Relaxed point defects in SrCu2Zn9 (I41/amd)

Each is one defect in a periodic cell, named by the atoms that it adds and removes. Nearby atoms may have rearranged, and its site needn't be the most stable one. Unless it was free, the lattice is the bulk crystal's, which may come from another functional.

One Sr vacancy (Cu12Sr5Zn54), relaxed in r2SCAN:
71
Lattice="0 10.483 0 5.2415 -5.2415 10.1272 20.9661 0 20.2544" pbc="T T T"
Zn 1.275 0.441 1.271
Zn 1.275 4.801 1.271
Zn 2.123 6.58 2.934
Zn 2.123 9.145 2.934
Zn 2.173 1.329 3.776
Zn 2.173 3.913 3.776
Zn 3.949 -0.462 4.67
Zn 3.949 5.704 4.67
Zn 5.242 7.862 5.908
Cu 5.242 0.022 6.783
Cu 5.242 5.22 6.783
Zn 5.242 2.621 7.664
Cu 7.913 2.621 8.427
Zn 6.524 0.498 8.881
Zn 6.524 4.744 8.881
Sr 5.242 -2.621 9.275
Zn 8.295 -1.325 9.713
Zn 8.295 6.566 9.713
Cu 10.483 5.283 10.129
Cu 10.483 10.441 10.129
Zn 8.303 1.345 10.544
Zn 8.303 3.896 10.544
Zn 10.483 7.862 10.971
Cu 7.904 -2.621 11.813
Zn 9.187 -0.433 12.229
Zn 11.779 -0.433 12.229
Zn 9.187 5.674 12.229
Zn 11.779 5.674 12.229
Sr 10.483 2.621 12.667
Zn 13.551 6.57 13.903
Zn 13.551 9.154 13.903
Sr 10.483 -2.621 14.348
Zn 11.775 0.462 14.797
Zn 11.775 4.779 14.797
Cu 13.126 2.621 15.159
Zn 14.43 0.461 15.588
Zn 14.43 4.78 15.588
Sr 15.725 7.862 16.035
Zn 12.643 -3.915 16.481
Zn 12.643 -1.327 16.481
Zn 12.642 1.329 17.272
Zn 12.642 3.913 17.272
Sr 15.725 2.621 17.721
Zn 14.433 -0.448 18.166
Zn 17.016 -0.448 18.166
Zn 14.433 5.689 18.166
Zn 17.016 5.689 18.166
Cu 18.295 7.862 18.554
Zn 15.725 -2.621 19.398
Zn 17.913 1.325 19.84
Zn 17.913 3.917 19.84
Zn 17.905 -1.345 20.671
Zn 17.905 6.587 20.671
Zn 19.691 0.441 21.525
Zn 19.691 4.801 21.525
Cu 18.304 2.621 21.94
Zn 20.966 2.621 22.798
Zn 18.843 -3.903 23.189
Zn 18.843 -1.338 23.189
Cu 20.966 0.051 23.643
Cu 20.966 5.191 23.643
Zn 20.966 -2.621 24.406
Cu 23.565 7.862 25.287
Zn 22.26 -0.461 25.716
Zn 22.26 5.703 25.716
Zn 24.048 1.327 26.608
Zn 24.048 3.915 26.608
Zn 24.049 -3.913 27.4
Zn 24.049 -1.329 27.4
Zn 24.925 0.498 29.135
Zn 24.925 4.744 29.135

One Cu vacancy (Cu11Sr6Zn54), relaxed in r2SCAN:
71
Lattice="0 10.483 0 5.2415 -5.2415 10.1272 20.9661 0 20.2544" pbc="T T T"
Zn 1.253 0.468 1.328
Zn 1.295 4.795 1.274
Zn 2.145 6.575 2.967
Zn 2.137 9.163 2.972
Zn 2.137 1.32 3.78
Zn 2.145 3.908 3.785
Zn 3.936 -0.464 4.657
Zn 3.944 5.711 4.656
Zn 5.242 7.876 5.914
Cu 5.242 0.02 6.736
Cu 5.242 5.244 6.744
Zn 7.405 6.58 7.155
Zn 7.395 9.16 7.153
Zn 5.242 2.633 7.588
Cu 7.862 2.621 8.439
Zn 6.531 0.46 8.843
Zn 6.538 4.787 8.834
Sr 5.242 -2.632 9.299
Zn 8.319 -1.338 9.724
Zn 8.33 6.565 9.726
Cu 10.483 -0.003 10.135
Cu 10.483 5.221 10.142
Zn 8.323 1.331 10.536
Zn 8.299 3.922 10.537
Zn 10.483 7.849 10.965
Cu 7.841 -2.625 11.824
Zn 9.186 -0.469 12.223
Zn 11.781 -0.469 12.223
Zn 9.178 5.705 12.222
Zn 11.788 5.705 12.222
Sr 10.483 2.609 12.653
Zn 13.587 6.561 13.907
Zn 13.58 9.149 13.912
Sr 10.483 -2.609 14.353
Zn 11.781 0.469 14.783
Zn 11.788 4.778 14.784
Cu 13.125 2.625 15.182
Zn 14.429 0.446 15.605
Zn 14.471 4.774 15.551
Sr 15.725 7.868 16.051
Zn 12.667 -3.922 16.469
Zn 12.643 -1.331 16.47
Sr 15.725 2.632 17.707
Zn 14.435 -0.46 18.163
Zn 17.014 -0.46 18.163
Zn 14.428 5.696 18.172
Zn 17.021 5.696 18.172
Cu 18.345 7.862 18.567
Zn 15.725 -2.633 19.418
Zn 17.878 1.323 19.853
Zn 17.888 3.903 19.851
Zn 17.909 -1.32 20.664
Zn 17.885 6.573 20.664
Sr 20.966 7.856 21.082
Zn 19.671 4.795 21.528
Zn 19.713 0.468 21.583
Cu 18.366 2.617 21.951
Zn 20.966 2.638 22.753
Zn 18.821 -3.908 23.221
Zn 18.829 -1.32 23.226
Cu 20.966 5.242 23.63
Zn 20.966 -2.638 24.507
Cu 23.566 -2.617 25.309
Zn 22.219 -0.468 25.678
Zn 22.261 5.688 25.732
Zn 24.023 1.32 26.596
Zn 24.047 3.91 26.597
Zn 24.044 -3.903 27.41
Zn 24.054 -1.323 27.407
Zn 24.918 0.46 29.097
Zn 24.911 4.787 29.088

One Zn vacancy (Cu12Sr6Zn53), relaxed in r2SCAN:
71
Lattice="0 10.483 0 5.2415 -5.2415 10.1272 20.9661 0 20.2544" pbc="T T T"
Zn 1.299 0.454 1.315
Zn 1.299 4.788 1.315
Zn 2.184 6.581 2.975
Zn 2.184 9.144 2.975
Zn 2.167 1.322 3.748
Zn 2.167 3.92 3.748
Zn 3.954 -0.475 4.673
Zn 3.954 5.716 4.673
Zn 5.242 7.862 5.918
Cu 5.242 -0.022 6.766
Cu 5.242 5.264 6.766
Zn 7.406 6.574 7.172
Zn 7.406 9.151 7.172
Zn 5.242 2.621 7.595
Cu 7.884 2.621 8.425
Zn 6.537 0.468 8.847
Zn 6.537 4.774 8.847
Sr 5.242 -2.621 9.349
Zn 8.306 -1.33 9.724
Zn 8.306 6.571 9.724
Zn 8.337 1.333 10.518
Zn 8.337 3.908 10.518
Zn 10.483 7.862 10.952
Cu 7.931 -2.621 11.825
Zn 9.202 -0.437 12.215
Zn 11.765 -0.437 12.215
Zn 9.202 5.678 12.215
Zn 11.765 5.678 12.215
Sr 10.483 2.621 12.659
Zn 13.541 1.339 13.103
Zn 13.541 3.902 13.103
Zn 13.558 6.563 13.876
Zn 13.558 9.161 13.876
Sr 10.483 -2.621 14.342
Zn 11.77 0.475 14.801
Zn 11.77 4.767 14.801
Cu 13.12 2.621 15.207
Zn 14.433 0.444 15.594
Zn 14.433 4.798 15.594
Sr 15.725 7.862 15.969
Zn 12.636 -3.916 16.471
Zn 12.636 -1.325 16.471
Sr 15.725 2.621 17.723
Zn 14.436 -0.456 18.146
Zn 17.013 -0.456 18.146
Zn 14.436 5.697 18.146
Zn 17.013 5.697 18.146
Cu 18.323 7.862 18.553
Zn 15.725 -2.621 19.4
Zn 17.902 1.33 19.852
Zn 17.902 3.912 19.852
Cu 15.725 0.016 20.239
Cu 15.725 5.226 20.239
Zn 17.871 -1.333 20.645
Zn 17.871 6.575 20.645
Sr 20.966 7.862 21.103
Zn 19.667 0.454 21.57
Zn 19.667 4.788 21.57
Cu 18.277 2.621 21.952
Cu 20.966 -0.068 23.621
Cu 20.966 5.31 23.621
Zn 20.966 -2.621 24.493
Cu 23.571 -2.621 25.334
Zn 22.257 -0.444 25.721
Zn 22.257 5.685 25.721
Zn 24.055 1.325 26.598
Zn 24.055 3.916 26.598
Zn 24.043 -3.91 27.426
Zn 24.043 -1.332 27.426
Zn 24.912 0.468 29.102
Zn 24.912 4.774 29.102
